Relaxed structures from a DFT study of an adlayer of CH3O on Si-terminated tetragonal MoSi2(112)

They can include metastable forms and reference structures, such as a clean host or a free molecule. Learned potentials proposed many of the starting structures, and made any amorphous part.

A slab (CH3Mo24OSi60), relaxed in rev-vdW-DF2 with the first 48 atoms held:
89
Lattice="12.8556 0 0 -3.222 9.6417 0 0 0 25" pbc="T T F"
Si 3.178 3.18 6
Si 9.606 3.18 6
Si -0.039 6.394 6
Si 6.389 6.394 6
Si 3.172 9.608 6
Si 9.6 9.608 6
Si 5.609 2.397 6.673
Si 12.036 2.397 6.673
Si 2.392 5.611 6.673
Si 8.82 5.611 6.673
Si -0.825 8.825 6.673
Si 5.603 8.825 6.673
Mo 1.581 1.583 7.321
Mo 8.009 1.583 7.321
Mo 4.793 4.797 7.321
Mo 11.22 4.797 7.321
Mo 1.576 8.011 7.321
Mo 8.004 8.011 7.321
Si 3.982 0.769 7.968
Si 10.41 0.769 7.968
Si 0.765 3.983 7.968
Si 7.193 3.983 7.968
Si 3.977 7.197 7.968
Si 10.404 7.197 7.968
Si 3.196 3.199 8.641
Si 9.624 3.199 8.641
Si -0.02 6.413 8.641
Si 6.407 6.413 8.641
Si 3.191 9.627 8.641
Si 9.619 9.627 8.641
Mo 5.597 2.385 9.289
Mo 12.024 2.385 9.289
Mo 2.38 5.599 9.289
Mo 8.808 5.599 9.289
Mo -0.836 8.813 9.289
Mo 5.591 8.813 9.289
Si 1.57 1.571 9.937
Si 7.997 1.571 9.937
Si 4.781 4.785 9.937
Si 11.209 4.785 9.937
Si 1.564 7.999 9.937
Si 7.992 7.999 9.937
Si 4 0.787 10.609
Si 10.428 0.787 10.609
Si 0.784 4.001 10.609
Si 7.212 4.001 10.609
Si 3.995 7.215 10.609
Si 10.423 7.215 10.609
Mo 3.196 3.186 11.255
Mo 9.617 3.189 11.262
Mo -0.031 6.409 11.258
Mo 6.402 6.405 11.26
Mo 3.184 9.617 11.262
Mo 9.611 9.618 11.261
Si 5.605 2.406 11.846
Si 2.398 5.616 11.844
Si 8.82 5.618 11.846
Si -0.827 8.834 11.844
Si 5.601 8.833 11.847
Si 12.041 2.403 11.852
Si 8.018 1.569 12.725
Si 4.799 4.785 12.736
Si 11.237 4.773 12.745
Si 1.582 7.998 12.726
Si 8.017 7.997 12.727
Si 1.58 1.577 12.766
Mo 0.806 4.014 13.147
Mo 4.022 0.805 13.167
Mo 10.451 0.807 13.168
Mo 7.236 4.02 13.165
Mo -2.41 7.236 13.172
Mo 4.017 7.235 13.172
Si 9.627 9.594 13.847
Si 9.648 3.129 13.859
Si 3.214 3.155 13.856
Si -0.002 6.357 13.857
Si 6.432 6.357 13.858
Si 3.211 9.571 13.861
Si 5.828 2.295 14.313
Si 2.541 5.538 14.308
Si 9.057 5.491 14.313
Si -0.641 8.748 14.313
Si 5.839 8.725 14.312
Si -0.598 2.311 14.464
O -0.69 2.301 16.122
H 0.522 3.951 16.589
C -0.357 3.402 16.968
H -1.208 4.1 17.037
H -0.136 3.003 17.966

A slab (CH3Mo24OSi60), relaxed in rev-vdW-DF2 with the first 48 atoms held:
89
Lattice="12.8556 0 0 -3.222 9.6417 0 0 0 25" pbc="T T F"
Si 3.178 3.18 6
Si 9.606 3.18 6
Si -0.039 6.394 6
Si 6.389 6.394 6
Si 3.172 9.608 6
Si 9.6 9.608 6
Si 5.609 2.397 6.673
Si 12.036 2.397 6.673
Si 2.392 5.611 6.673
Si 8.82 5.611 6.673
Si -0.825 8.825 6.673
Si 5.603 8.825 6.673
Mo 1.581 1.583 7.321
Mo 8.009 1.583 7.321
Mo 4.793 4.797 7.321
Mo 11.22 4.797 7.321
Mo 1.576 8.011 7.321
Mo 8.004 8.011 7.321
Si 3.982 0.769 7.968
Si 10.41 0.769 7.968
Si 0.765 3.983 7.968
Si 7.193 3.983 7.968
Si 3.977 7.197 7.968
Si 10.404 7.197 7.968
Si 3.196 3.199 8.641
Si 9.624 3.199 8.641
Si -0.02 6.413 8.641
Si 6.407 6.413 8.641
Si 3.191 9.627 8.641
Si 9.619 9.627 8.641
Mo 5.597 2.385 9.289
Mo 12.024 2.385 9.289
Mo 2.38 5.599 9.289
Mo 8.808 5.599 9.289
Mo -0.836 8.813 9.289
Mo 5.591 8.813 9.289
Si 1.57 1.571 9.937
Si 7.997 1.571 9.937
Si 4.781 4.785 9.937
Si 11.209 4.785 9.937
Si 1.564 7.999 9.937
Si 7.992 7.999 9.937
Si 4 0.787 10.609
Si 10.428 0.787 10.609
Si 0.784 4.001 10.609
Si 7.212 4.001 10.609
Si 3.995 7.215 10.609
Si 10.423 7.215 10.609
Mo 3.189 3.189 11.262
Mo 9.617 3.191 11.261
Mo -0.021 6.401 11.256
Mo 6.4 6.403 11.262
Mo 3.185 9.619 11.261
Mo 9.608 9.622 11.258
Si 5.607 2.405 11.847
Si 12.034 2.407 11.844
Si 2.388 5.62 11.846
Si -0.818 8.832 11.842
Si 5.603 8.833 11.846
Si 8.825 5.614 11.852
Si 1.586 1.57 12.727
Si 8.023 1.57 12.728
Si 4.801 4.783 12.724
Si 1.582 7.999 12.735
Si 8.02 7.99 12.742
Si 11.219 4.792 12.769
Mo -2.412 7.228 13.149
Mo 4.022 0.807 13.173
Mo 10.452 0.807 13.169
Mo 0.805 4.019 13.167
Mo 7.233 4.021 13.166
Mo 4.019 7.234 13.165
Si 9.631 3.172 13.848
Si 3.216 3.144 13.861
Si 6.431 6.347 13.857
Si -0.004 6.368 13.858
Si 3.214 9.572 13.858
Si 9.635 9.571 13.859
Si -0.639 2.321 14.312
Si 5.842 2.299 14.312
Si 2.608 5.511 14.315
Si 5.841 8.708 14.312
Si -0.675 8.751 14.305
Si 9.027 5.569 14.47
O 8.997 5.639 16.126
H 8.535 3.718 16.819
H 7.167 4.874 16.793
C 8.25 4.772 16.98
H 8.472 5.054 18.017

A slab (CH3Mo24OSi60), relaxed in rev-vdW-DF2 with the first 48 atoms held:
89
Lattice="12.8556 0 0 -3.222 9.6417 0 0 0 25" pbc="T T F"
Si 3.178 3.18 6
Si 9.606 3.18 6
Si -0.039 6.394 6
Si 6.389 6.394 6
Si 3.172 9.608 6
Si 9.6 9.608 6
Si 5.609 2.397 6.673
Si 12.036 2.397 6.673
Si 2.392 5.611 6.673
Si 8.82 5.611 6.673
Si -0.825 8.825 6.673
Si 5.603 8.825 6.673
Mo 1.581 1.583 7.321
Mo 8.009 1.583 7.321
Mo 4.793 4.797 7.321
Mo 11.22 4.797 7.321
Mo 1.576 8.011 7.321
Mo 8.004 8.011 7.321
Si 3.982 0.769 7.968
Si 10.41 0.769 7.968
Si 0.765 3.983 7.968
Si 7.193 3.983 7.968
Si 3.977 7.197 7.968
Si 10.404 7.197 7.968
Si 3.196 3.199 8.641
Si 9.624 3.199 8.641
Si -0.02 6.413 8.641
Si 6.407 6.413 8.641
Si 3.191 9.627 8.641
Si 9.619 9.627 8.641
Mo 5.597 2.385 9.289
Mo 12.024 2.385 9.289
Mo 2.38 5.599 9.289
Mo 8.808 5.599 9.289
Mo -0.836 8.813 9.289
Mo 5.591 8.813 9.289
Si 1.57 1.571 9.937
Si 7.997 1.571 9.937
Si 4.781 4.785 9.937
Si 11.209 4.785 9.937
Si 1.564 7.999 9.937
Si 7.992 7.999 9.937
Si 4 0.787 10.609
Si 10.428 0.787 10.609
Si 0.784 4.001 10.609
Si 7.212 4.001 10.609
Si 3.995 7.215 10.609
Si 10.423 7.215 10.609
Mo 3.196 3.187 11.256
Mo 9.617 3.188 11.261
Mo -0.031 6.409 11.258
Mo 6.402 6.405 11.261
Mo 3.184 9.617 11.262
Mo 9.61 9.618 11.259
Si 5.604 2.406 11.847
Si 12.045 2.401 11.849
Si 2.397 5.617 11.844
Si 8.82 5.618 11.846
Si -0.827 8.835 11.844
Si 5.6 8.833 11.846
Si 8.018 1.568 12.724
Si 4.799 4.786 12.734
Si 11.236 4.774 12.743
Si 1.58 7.998 12.728
Si 8.019 7.998 12.726
Si 1.575 1.576 12.776
Mo 0.804 4.014 13.147
Mo 4.022 0.805 13.167
Mo 10.454 0.81 13.17
Mo 7.236 4.02 13.166
Mo -2.41 7.235 13.169
Mo 4.018 7.235 13.172
Si 9.625 9.597 13.849
Si 9.645 3.133 13.856
Si 3.213 3.155 13.855
Si -0.003 6.36 13.857
Si 6.432 6.357 13.858
Si 3.211 9.571 13.861
Si 5.83 2.293 14.314
Si 2.543 5.537 14.307
Si 9.059 5.493 14.312
Si 5.844 8.724 14.31
Si -0.65 8.755 14.315
Si -0.639 2.345 14.464
O -0.739 2.337 16.122
H 0.382 4.056 16.57
C 0.106 3.079 17.003
H 1.027 2.512 17.215
H -0.444 3.239 17.94

A slab (CH3Mo24OSi60), relaxed in rev-vdW-DF2 with the first 48 atoms held:
89
Lattice="12.8556 0 0 -3.222 9.6417 0 0 0 25" pbc="T T F"
Si 3.178 3.18 6
Si 9.606 3.18 6
Si -0.039 6.394 6
Si 6.389 6.394 6
Si 3.172 9.608 6
Si 9.6 9.608 6
Si 5.609 2.397 6.673
Si 12.036 2.397 6.673
Si 2.392 5.611 6.673
Si 8.82 5.611 6.673
Si -0.825 8.825 6.673
Si 5.603 8.825 6.673
Mo 1.581 1.583 7.321
Mo 8.009 1.583 7.321
Mo 4.793 4.797 7.321
Mo 11.22 4.797 7.321
Mo 1.576 8.011 7.321
Mo 8.004 8.011 7.321
Si 3.982 0.769 7.968
Si 10.41 0.769 7.968
Si 0.765 3.983 7.968
Si 7.193 3.983 7.968
Si 3.977 7.197 7.968
Si 10.404 7.197 7.968
Si 3.196 3.199 8.641
Si 9.624 3.199 8.641
Si -0.02 6.413 8.641
Si 6.407 6.413 8.641
Si 3.191 9.627 8.641
Si 9.619 9.627 8.641
Mo 5.597 2.385 9.289
Mo 12.024 2.385 9.289
Mo 2.38 5.599 9.289
Mo 8.808 5.599 9.289
Mo -0.836 8.813 9.289
Mo 5.591 8.813 9.289
Si 1.57 1.571 9.937
Si 7.997 1.571 9.937
Si 4.781 4.785 9.937
Si 11.209 4.785 9.937
Si 1.564 7.999 9.937
Si 7.992 7.999 9.937
Si 4 0.787 10.609
Si 10.428 0.787 10.609
Si 0.784 4.001 10.609
Si 7.212 4.001 10.609
Si 3.995 7.215 10.609
Si 10.423 7.215 10.609
Mo 3.189 3.189 11.262
Mo 9.617 3.191 11.261
Mo -0.021 6.401 11.256
Mo 6.4 6.403 11.263
Mo 3.185 9.619 11.261
Mo 9.608 9.622 11.258
Si 5.606 2.405 11.847
Si 12.034 2.407 11.844
Si 2.388 5.62 11.846
Si -0.818 8.832 11.842
Si 5.603 8.833 11.846
Si 8.825 5.614 11.852
Si 1.586 1.57 12.727
Si 8.024 1.571 12.727
Si 4.801 4.782 12.724
Si 1.583 7.999 12.735
Si 8.02 7.99 12.742
Si 11.219 4.791 12.769
Mo -2.412 7.228 13.148
Mo 4.022 0.807 13.173
Mo 10.452 0.807 13.17
Mo 0.805 4.019 13.167
Mo 7.233 4.021 13.167
Mo 4.019 7.234 13.166
Si 9.631 3.172 13.849
Si 3.216 3.144 13.861
Si 6.431 6.347 13.857
Si -0.004 6.368 13.858
Si 3.215 9.571 13.858
Si 9.636 9.57 13.859
Si -0.637 2.32 14.312
Si 5.845 2.296 14.311
Si 2.61 5.509 14.315
Si -0.673 8.749 14.305
Si 5.842 8.707 14.312
Si 9.028 5.569 14.47
O 8.995 5.643 16.126
H 7.178 4.812 16.753
H 8.598 3.726 16.865
C 8.257 4.769 16.98
H 8.427 5.094 18.015

A slab (C3H9Mo24O3Si60), relaxed in rev-vdW-DF2 with the first 48 atoms held:
99
Lattice="12.8556 0 0 -3.222 9.6417 0 0 0 25" pbc="T T F"
Si 3.178 3.18 6
Si 9.606 3.18 6
Si -0.039 6.394 6
Si 6.389 6.394 6
Si 3.172 9.608 6
Si 9.6 9.608 6
Si 5.609 2.397 6.673
Si 12.036 2.397 6.673
Si 2.392 5.611 6.673
Si 8.82 5.611 6.673
Si -0.825 8.825 6.673
Si 5.603 8.825 6.673
Mo 1.581 1.583 7.321
Mo 8.009 1.583 7.321
Mo 4.793 4.797 7.321
Mo 11.22 4.797 7.321
Mo 1.576 8.011 7.321
Mo 8.004 8.011 7.321
Si 3.982 0.769 7.968
Si 10.41 0.769 7.968
Si 0.765 3.983 7.968
Si 7.193 3.983 7.968
Si 3.977 7.197 7.968
Si 10.404 7.197 7.968
Si 3.196 3.199 8.641
Si 9.624 3.199 8.641
Si -0.02 6.413 8.641
Si 6.407 6.413 8.641
Si 3.191 9.627 8.641
Si 9.619 9.627 8.641
Mo 5.597 2.385 9.289
Mo 12.024 2.385 9.289
Mo 2.38 5.599 9.289
Mo 8.808 5.599 9.289
Mo -0.836 8.813 9.289
Mo 5.591 8.813 9.289
Si 1.57 1.571 9.937
Si 7.997 1.571 9.937
Si 4.781 4.785 9.937
Si 11.209 4.785 9.937
Si 1.564 7.999 9.937
Si 7.992 7.999 9.937
Si 4 0.787 10.609
Si 10.428 0.787 10.609
Si 0.784 4.001 10.609
Si 7.212 4.001 10.609
Si 3.995 7.215 10.609
Si 10.423 7.215 10.609
Mo 3.199 3.189 11.255
Mo 9.615 3.197 11.259
Mo -0.03 6.411 11.259
Mo 6.41 6.403 11.255
Mo 3.182 9.625 11.259
Mo 9.622 9.617 11.255
Si 5.605 2.407 11.84
Si 8.816 5.621 11.84
Si -0.828 8.835 11.84
Si 12.045 2.401 11.859
Si 2.401 5.615 11.859
Si 5.612 8.829 11.859
Si 8.021 1.565 12.732
Si 11.232 4.779 12.732
Si 1.588 7.993 12.732
Si 1.579 1.579 12.76
Si 4.79 4.793 12.76
Si 8.001 8.007 12.759
Mo 10.445 0.798 13.131
Mo 0.8 4.012 13.131
Mo 4.012 7.226 13.131
Mo 4.02 0.801 13.17
Mo 7.231 4.015 13.17
Mo -2.413 7.229 13.17
Si 3.176 3.175 13.845
Si 6.388 6.388 13.845
Si 9.599 9.603 13.845
Si 9.646 3.121 13.857
Si 0.001 6.336 13.857
Si 3.213 9.549 13.857
Si 5.786 2.308 14.294
Si 8.997 5.522 14.294
Si -0.65 8.738 14.295
Si -0.657 2.394 14.474
Si 2.553 5.609 14.473
Si 5.768 8.819 14.474
O -0.678 2.416 16.134
O 2.531 5.632 16.134
O 5.75 8.839 16.134
H 10.328 1.636 16.739
H 0.674 4.874 16.744
H 3.911 8.039 16.745
H 11.685 0.478 16.761
H 2.016 3.698 16.756
H 5.28 6.894 16.756
C 11.405 1.529 16.947
C 1.75 4.751 16.947
C 4.99 7.941 16.947
H 11.606 1.78 17.997
H 1.959 4.997 17.997
H 5.194 8.19 17.997

A slab (C3H9Mo24O3Si60), relaxed in rev-vdW-DF2 with the first 48 atoms held:
99
Lattice="12.8556 0 0 -3.222 9.6417 0 0 0 25" pbc="T T F"
Si 3.178 3.18 6
Si 9.606 3.18 6
Si -0.039 6.394 6
Si 6.389 6.394 6
Si 3.172 9.608 6
Si 9.6 9.608 6
Si 5.609 2.397 6.673
Si 12.036 2.397 6.673
Si 2.392 5.611 6.673
Si 8.82 5.611 6.673
Si -0.825 8.825 6.673
Si 5.603 8.825 6.673
Mo 1.581 1.583 7.321
Mo 8.009 1.583 7.321
Mo 4.793 4.797 7.321
Mo 11.22 4.797 7.321
Mo 1.576 8.011 7.321
Mo 8.004 8.011 7.321
Si 3.982 0.769 7.968
Si 10.41 0.769 7.968
Si 0.765 3.983 7.968
Si 7.193 3.983 7.968
Si 3.977 7.197 7.968
Si 10.404 7.197 7.968
Si 3.196 3.199 8.641
Si 9.624 3.199 8.641
Si -0.02 6.413 8.641
Si 6.407 6.413 8.641
Si 3.191 9.627 8.641
Si 9.619 9.627 8.641
Mo 5.597 2.385 9.289
Mo 12.024 2.385 9.289
Mo 2.38 5.599 9.289
Mo 8.808 5.599 9.289
Mo -0.836 8.813 9.289
Mo 5.591 8.813 9.289
Si 1.57 1.571 9.937
Si 7.997 1.571 9.937
Si 4.781 4.785 9.937
Si 11.209 4.785 9.937
Si 1.564 7.999 9.937
Si 7.992 7.999 9.937
Si 4 0.787 10.609
Si 10.428 0.787 10.609
Si 0.784 4.001 10.609
Si 7.212 4.001 10.609
Si 3.995 7.215 10.609
Si 10.423 7.215 10.609
Mo 3.194 3.196 11.251
Mo 9.615 3.2 11.256
Mo -0.029 6.41 11.253
Mo 6.403 6.405 11.259
Mo 3.189 9.618 11.255
Mo 9.62 9.618 11.255
Si 5.612 2.407 11.839
Si 2.401 5.618 11.842
Si 8.824 5.618 11.839
Si -0.822 8.828 11.848
Si 12.044 2.402 11.852
Si 5.605 8.831 11.857
Si 8.014 1.569 12.747
Si 4.793 4.794 12.735
Si 1.576 1.575 12.785
Si 11.229 4.78 12.75
Si 1.561 8.01 12.761
Si 7.995 8.008 12.755
Mo 4.013 0.797 13.147
Mo 10.443 0.797 13.131
Mo 0.8 4.014 13.148
Mo 7.233 4.018 13.172
Mo -2.414 7.232 13.168
Mo 4.014 7.233 13.164
Si -0.041 6.398 13.846
Si 6.394 6.399 13.847
Si 3.192 9.58 13.85
Si 9.59 9.604 13.842
Si 9.632 3.142 13.85
Si 3.187 3.173 13.851
Si 5.708 2.354 14.294
Si 2.428 5.648 14.3
Si 8.938 5.598 14.295
Si -0.708 2.414 14.463
Si 5.754 8.848 14.477
Si -0.763 8.895 14.463
O -0.701 2.454 16.121
O -0.738 8.921 16.122
O 5.726 8.873 16.139
H 11.495 0.557 16.729
H 10.269 1.85 16.808
H -1.324 7.037 16.82
H 5.113 6.972 16.768
H 3.841 8.232 16.783
H -2.62 8.272 16.769
C 11.339 1.626 16.954
C 4.912 8.04 16.964
C -1.547 8.107 16.97
H 11.62 1.827 17.997
H 5.152 8.27 18.011
H -1.324 8.385 18.009

A slab (C3H9Mo24O3Si60), relaxed in rev-vdW-DF2 with the first 48 atoms held:
99
Lattice="12.8556 0 0 -3.222 9.6417 0 0 0 25" pbc="T T F"
Si 3.178 3.18 6
Si 9.606 3.18 6
Si -0.039 6.394 6
Si 6.389 6.394 6
Si 3.172 9.608 6
Si 9.6 9.608 6
Si 5.609 2.397 6.673
Si 12.036 2.397 6.673
Si 2.392 5.611 6.673
Si 8.82 5.611 6.673
Si -0.825 8.825 6.673
Si 5.603 8.825 6.673
Mo 1.581 1.583 7.321
Mo 8.009 1.583 7.321
Mo 4.793 4.797 7.321
Mo 11.22 4.797 7.321
Mo 1.576 8.011 7.321
Mo 8.004 8.011 7.321
Si 3.982 0.769 7.968
Si 10.41 0.769 7.968
Si 0.765 3.983 7.968
Si 7.193 3.983 7.968
Si 3.977 7.197 7.968
Si 10.404 7.197 7.968
Si 3.196 3.199 8.641
Si 9.624 3.199 8.641
Si -0.02 6.413 8.641
Si 6.407 6.413 8.641
Si 3.191 9.627 8.641
Si 9.619 9.627 8.641
Mo 5.597 2.385 9.289
Mo 12.024 2.385 9.289
Mo 2.38 5.599 9.289
Mo 8.808 5.599 9.289
Mo -0.836 8.813 9.289
Mo 5.591 8.813 9.289
Si 1.57 1.571 9.937
Si 7.997 1.571 9.937
Si 4.781 4.785 9.937
Si 11.209 4.785 9.937
Si 1.564 7.999 9.937
Si 7.992 7.999 9.937
Si 4 0.787 10.609
Si 10.428 0.787 10.609
Si 0.784 4.001 10.609
Si 7.212 4.001 10.609
Si 3.995 7.215 10.609
Si 10.423 7.215 10.609
Mo 3.188 3.197 11.254
Mo 9.616 3.197 11.252
Mo -0.019 6.403 11.257
Mo 6.401 6.407 11.259
Mo 3.19 9.617 11.253
Mo 9.617 9.625 11.253
Si 5.618 2.407 11.842
Si 12.045 2.405 11.836
Si 2.397 5.612 11.842
Si 8.826 5.615 11.853
Si -0.821 8.83 11.854
Si 5.604 8.831 11.85
Si 4.79 4.791 12.738
Si 1.587 1.572 12.753
Si 8.016 1.567 12.759
Si 11.209 4.795 12.753
Si 1.563 8.014 12.756
Si 7.999 8.001 12.775
Mo 4.017 0.8 13.145
Mo 10.444 0.796 13.149
Mo 10.435 7.226 13.134
Mo 0.801 4.018 13.175
Mo 7.233 4.019 13.163
Mo 4.012 7.231 13.165
Si 9.603 3.187 13.842
Si 6.403 6.383 13.84
Si 3.189 9.589 13.848
Si 9.614 9.579 13.85
Si 3.193 3.174 13.853
Si -0.065 6.406 13.851
Si -0.777 2.399 14.29
Si 5.706 2.384 14.299
Si 2.424 5.68 14.303
Si 8.912 5.685 14.476
Si 5.755 8.815 14.464
Si -0.752 8.88 14.464
O 8.913 5.684 16.138
O -0.734 8.906 16.122
O 5.746 8.87 16.123
H 5.109 6.974 16.749
H 8.364 3.777 16.805
H 7.04 4.981 16.754
H -1.381 7.02 16.768
H -2.634 8.291 16.76
H 3.875 8.268 16.839
C 8.114 4.84 16.966
C 4.948 8.044 16.97
C -1.566 8.091 16.952
H 8.318 5.108 18.012
H 5.24 8.249 18.008
H -1.329 8.333 17.997

A slab (C3H9Mo24O3Si60), relaxed in rev-vdW-DF2 with the first 48 atoms held:
99
Lattice="12.8556 0 0 -3.222 9.6417 0 0 0 25" pbc="T T F"
Si 3.178 3.18 6
Si 9.606 3.18 6
Si -0.039 6.394 6
Si 6.389 6.394 6
Si 3.172 9.608 6
Si 9.6 9.608 6
Si 5.609 2.397 6.673
Si 12.036 2.397 6.673
Si 2.392 5.611 6.673
Si 8.82 5.611 6.673
Si -0.825 8.825 6.673
Si 5.603 8.825 6.673
Mo 1.581 1.583 7.321
Mo 8.009 1.583 7.321
Mo 4.793 4.797 7.321
Mo 11.22 4.797 7.321
Mo 1.576 8.011 7.321
Mo 8.004 8.011 7.321
Si 3.982 0.769 7.968
Si 10.41 0.769 7.968
Si 0.765 3.983 7.968
Si 7.193 3.983 7.968
Si 3.977 7.197 7.968
Si 10.404 7.197 7.968
Si 3.196 3.199 8.641
Si 9.624 3.199 8.641
Si -0.02 6.413 8.641
Si 6.407 6.413 8.641
Si 3.191 9.627 8.641
Si 9.619 9.627 8.641
Mo 5.597 2.385 9.289
Mo 12.024 2.385 9.289
Mo 2.38 5.599 9.289
Mo 8.808 5.599 9.289
Mo -0.836 8.813 9.289
Mo 5.591 8.813 9.289
Si 1.57 1.571 9.937
Si 7.997 1.571 9.937
Si 4.781 4.785 9.937
Si 11.209 4.785 9.937
Si 1.564 7.999 9.937
Si 7.992 7.999 9.937
Si 4 0.787 10.609
Si 10.428 0.787 10.609
Si 0.784 4.001 10.609
Si 7.212 4.001 10.609
Si 3.995 7.215 10.609
Si 10.423 7.215 10.609
Mo 3.188 3.198 11.254
Mo 9.615 3.197 11.253
Mo -0.019 6.404 11.257
Mo 6.401 6.407 11.259
Mo 3.19 9.617 11.253
Mo 9.616 9.626 11.253
Si 5.618 2.407 11.842
Si 12.045 2.404 11.836
Si 2.398 5.611 11.842
Si 5.604 8.831 11.85
Si 8.826 5.615 11.853
Si -0.822 8.83 11.854
Si 4.789 4.792 12.739
Si 1.586 1.573 12.755
Si 8.014 1.569 12.761
Si 11.208 4.796 12.752
Si 1.561 8.015 12.754
Si 7.998 8.002 12.776
Mo 4.016 0.8 13.145
Mo 10.443 0.797 13.149
Mo 10.434 7.226 13.134
Mo 0.801 4.018 13.175
Mo 7.233 4.02 13.164
Mo 4.012 7.232 13.165
Si 9.599 3.192 13.844
Si 6.399 6.387 13.84
Si 3.186 9.593 13.846
Si 9.61 9.583 13.849
Si 3.19 3.178 13.853
Si -0.069 6.409 13.852
Si -0.793 2.414 14.29
Si 5.692 2.397 14.3
Si 2.405 5.7 14.303
Si 8.894 5.704 14.476
Si 5.736 8.832 14.464
Si -0.764 8.892 14.464
O 8.895 5.702 16.138
O -0.743 8.917 16.121
O 5.725 8.888 16.123
H 7.013 4.988 16.715
H 8.353 3.809 16.843
H -1.434 7.041 16.755
H 5.082 7.006 16.78
H -2.652 8.345 16.773
H 3.836 8.292 16.799
C 8.082 4.871 16.965
C -1.588 8.115 16.952
C 4.906 8.08 16.967
H 8.248 5.173 18.008
H -1.335 8.34 17.996
H 5.166 8.316 18.008

A slab (C6H18Mo24O6Si60), relaxed in rev-vdW-DF2 with the first 48 atoms held:
114
Lattice="12.8556 0 0 -3.222 9.6417 0 0 0 25" pbc="T T F"
Si 3.178 3.18 6
Si 9.606 3.18 6
Si -0.039 6.394 6
Si 6.389 6.394 6
Si 3.172 9.608 6
Si 9.6 9.608 6
Si 5.609 2.397 6.673
Si 12.036 2.397 6.673
Si 2.392 5.611 6.673
Si 8.82 5.611 6.673
Si -0.825 8.825 6.673
Si 5.603 8.825 6.673
Mo 1.581 1.583 7.321
Mo 8.009 1.583 7.321
Mo 4.793 4.797 7.321
Mo 11.22 4.797 7.321
Mo 1.576 8.011 7.321
Mo 8.004 8.011 7.321
Si 3.982 0.769 7.968
Si 10.41 0.769 7.968
Si 0.765 3.983 7.968
Si 7.193 3.983 7.968
Si 3.977 7.197 7.968
Si 10.404 7.197 7.968
Si 3.196 3.199 8.641
Si 9.624 3.199 8.641
Si -0.02 6.413 8.641
Si 6.407 6.413 8.641
Si 3.191 9.627 8.641
Si 9.619 9.627 8.641
Mo 5.597 2.385 9.289
Mo 12.024 2.385 9.289
Mo 2.38 5.599 9.289
Mo 8.808 5.599 9.289
Mo -0.836 8.813 9.289
Mo 5.591 8.813 9.289
Si 1.57 1.571 9.937
Si 7.997 1.571 9.937
Si 4.781 4.785 9.937
Si 11.209 4.785 9.937
Si 1.564 7.999 9.937
Si 7.992 7.999 9.937
Si 4 0.787 10.609
Si 10.428 0.787 10.609
Si 0.784 4.001 10.609
Si 7.212 4.001 10.609
Si 3.995 7.215 10.609
Si 10.423 7.215 10.609
Mo 3.196 3.199 11.25
Mo 6.407 6.413 11.25
Mo 9.624 3.199 11.25
Mo -0.021 6.413 11.25
Mo 3.191 9.627 11.25
Mo 9.618 9.627 11.25
Si 5.615 2.404 11.864
Si 12.043 2.404 11.864
Si 2.398 5.618 11.864
Si 8.827 5.617 11.864
Si -0.818 8.832 11.864
Si 5.61 8.832 11.863
Si 1.571 1.574 12.767
Si 7.999 1.574 12.765
Si 4.783 4.788 12.765
Si 11.21 4.788 12.767
Si 1.566 8.001 12.766
Si 7.994 8.002 12.765
Mo 4.012 0.799 13.132
Mo 10.439 0.799 13.132
Mo 0.795 4.013 13.132
Mo 7.223 4.013 13.132
Mo 4.006 7.227 13.132
Mo 10.434 7.227 13.132
Si 3.155 3.159 13.838
Si 9.582 3.16 13.838
Si -0.062 6.372 13.838
Si 6.365 6.375 13.838
Si 3.149 9.587 13.837
Si 9.577 9.587 13.839
Si -0.761 2.47 14.469
Si 5.671 2.467 14.469
Si 2.457 5.677 14.47
Si 8.874 5.688 14.469
Si -0.761 8.893 14.469
Si 5.661 8.899 14.469
O -0.764 2.467 16.132
O 5.666 2.464 16.132
O 2.454 5.674 16.132
O 8.87 5.682 16.132
O -0.762 8.89 16.131
O 5.656 8.897 16.132
H -1.552 7.015 16.65
H 3.763 8.15 16.647
H 5.036 0.56 16.745
H 11.372 0.582 16.708
H 3.764 1.81 16.728
H 1.744 3.783 16.702
H 6.959 5.04 16.711
H 10.175 1.902 16.764
H 8.227 3.787 16.759
H 0.544 5.101 16.776
H 5.113 7.003 16.838
H -2.67 8.391 16.835
C 4.832 1.627 16.937
C 11.236 1.653 16.937
C 1.606 4.852 16.939
C 8.024 4.857 16.936
C -1.617 8.077 16.939
C 4.823 8.062 16.939
H 11.491 1.841 17.989
H 5.046 1.86 17.99
H 1.87 5.034 17.99
H 8.224 5.101 17.989
H -1.3 8.196 17.984
H 4.945 8.379 17.983
